Relaxed surfaces of NaNi4O8 (C2/m)

Miller indices refer to the conventional cell with roughly a = 9.8 Å, b = 5.5 Å, c = 6.5 Å, beta = 119.4°. A slab's termination, or an adsorbate's site, needn't be the most stable one. Unless it was free, the lattice is the bulk crystal's, which may come from another functional.

A (001) slab (4 Na, 16 Ni and 32 O atoms, net moment 4 μB), relaxed in r2SCAN:
52
Lattice="5.6123 0 0 -0.1574 9.6282 0 0 0 26.162" pbc="T T F"
Na 5.396 9.6 7.635
O 1.199 8.869 9.22
O 5.586 1.539 9.274
O 2.815 1.574 9.279
O 4.229 3.98 9.328
O 1.499 4.059 9.258
O -0.014 6.403 9.306
O 2.819 6.397 9.331
O 4.126 8.782 9.306
Ni 1.402 0.787 10.221
Ni 2.813 3.196 10.232
Ni 1.411 5.601 10.239
Ni 4.206 0.775 10.256
Ni 0.004 3.198 10.255
Ni 4.218 5.597 10.267
Ni -0.072 7.999 10.258
Ni 2.73 7.996 10.271
O 2.794 0.01 11.189
O 4.111 2.315 11.241
O 1.412 2.395 11.171
O 0.03 4.844 11.214
O 2.808 4.791 11.194
O 1.327 7.216 11.203
O -0.134 9.619 11.193
O 4.278 7.134 11.278
Na 2.747 1.59 13.071
Na 0.028 6.376 13.091
O 4.11 0.832 14.884
O 2.746 3.122 14.948
O 4.277 5.652 14.921
O 1.449 0.75 14.959
O -0.033 3.176 14.968
O 1.363 5.571 14.991
O -0.018 7.956 14.973
O 2.752 7.975 14.969
Ni 1.364 2.366 15.923
Ni 4.17 2.369 15.895
Ni -0.038 4.771 15.93
Ni 2.772 4.768 15.907
Ni 1.374 7.18 15.941
Ni 4.182 7.192 15.906
Ni -0.112 9.599 15.891
Ni 2.689 9.596 15.904
O 5.568 1.57 16.831
O 4.158 3.987 16.834
O 2.789 1.564 16.856
O 1.276 3.908 16.904
O -0.039 6.393 16.883
O 2.801 6.427 16.888
O 1.419 8.726 16.942
O 4.105 8.813 16.856
Na 2.834 7.994 18.527

A (001) slab (2 Na, 8 Ni and 16 O atoms, net moment 2 μB), relaxed in r2SCAN with the first 9 atoms held:
26
Lattice="5.533 0 0 -2.7665 4.883 0 0 0 24.3485" pbc="T T F"
Na 0 0 11.267
O 0 1.521 13.081
O 2.767 1.666 13.155
O -1.388 4.118 13.165
O 1.388 4.118 13.165
Ni 1.383 0.843 14.103
Ni 4.15 0.843 14.103
Ni 0 3.284 14.103
Ni 2.767 3.284 14.103
O 0 0.013 7.491
O -1.387 2.458 7.51
O 1.387 2.458 7.51
O 0 4.849 7.484
Ni 0 1.635 8.427
Ni -1.382 4.074 8.428
Ni 1.382 4.074 8.428
Ni 2.767 1.634 8.453
O 1.366 0.799 9.385
O 4.167 0.799 9.385
O 0 3.254 9.376
O 2.767 3.323 9.415
O 0 0.052 15.088
O 2.767 0.15 15.146
O -1.368 2.448 15.065
O 1.368 2.448 15.065
Na 2.767 1.768 16.62
